Relaxed surfaces of Tb2Ir2Cu (Immm)

Miller indices refer to the conventional cell with roughly a = 4.2 Å, b = 5.7 Å, c = 8.3 Å. A slab's termination, or an adsorbate's site, needn't be the most stable one. Unless it was free, the lattice is the bulk crystal's, which may come from another functional.

A (112) slab (3 Cu, 6 Ir and 6 Tb atoms), relaxed in r2SCAN:
15
Lattice="5.4043 0 0 -1.3839 6.929 0 0 0 21.7856" pbc="T T F"
Tb 3.486 3.322 8.024
Ir -0.65 5.808 7.977
Cu 0.707 1.359 8.397
Tb 2.183 6.531 8.63
Ir 0.88 3.888 8.914
Ir 2.505 1.789 10.196
Tb -0.364 6.041 10.692
Cu 2.426 4.27 10.893
Tb -0.187 2.498 11.094
Ir 2.348 6.75 11.59
Ir 3.973 4.651 12.872
Tb 2.669 2.008 13.156
Cu 0.125 0.251 13.388
Ir 0.099 2.731 13.808
Tb 1.366 5.217 13.762

A (112) slab with CO added as an adsorbate (1 C, 3 Cu, 6 Ir, 1 O and 6 Tb atoms), relaxed in r2SCAN with the first 8 atoms held:
17
Lattice="5.4043 0 0 -1.3839 6.929 0 0 0 21.7856" pbc="T T F"
Ir -0.65 5.808 6.727
Tb 3.486 3.322 6.774
Cu 0.707 1.359 7.147
Tb 2.183 6.531 7.38
Ir 0.88 3.888 7.664
Ir 2.505 1.789 8.946
Tb -0.364 6.041 9.442
Cu 2.426 4.27 9.643
Tb -0.185 2.508 9.808
Ir 2.29 6.737 10.294
Ir 4.076 4.612 11.67
Tb 2.719 2.109 11.875
Cu 5.252 0.211 12.171
Tb 1.286 5.465 12.629
Ir 0.034 2.697 12.719
C 0.971 1.247 13.471
O 2.013 0.59 13.767

A (112) slab with CO added as an adsorbate (1 C, 3 Cu, 6 Ir, 1 O and 6 Tb atoms), relaxed in r2SCAN with the first 8 atoms held:
17
Lattice="5.4043 0 0 -1.3839 6.929 0 0 0 21.7856" pbc="T T F"
Ir -0.65 5.808 6.727
Tb 3.486 3.322 6.774
Cu 0.707 1.359 7.147
Tb 2.183 6.531 7.38
Ir 0.88 3.888 7.664
Ir 2.505 1.789 8.946
Tb -0.364 6.041 9.442
Cu 2.426 4.27 9.643
Tb -0.21 2.493 9.787
Ir 2.336 6.745 10.336
Ir 4.056 4.572 11.631
Tb 2.652 2.001 11.869
Cu 0.08 0.209 12.128
Tb 1.415 5.274 12.541
Ir 0.035 2.735 12.739
C 0.797 1.693 14.087
O 1.238 1.136 15.019
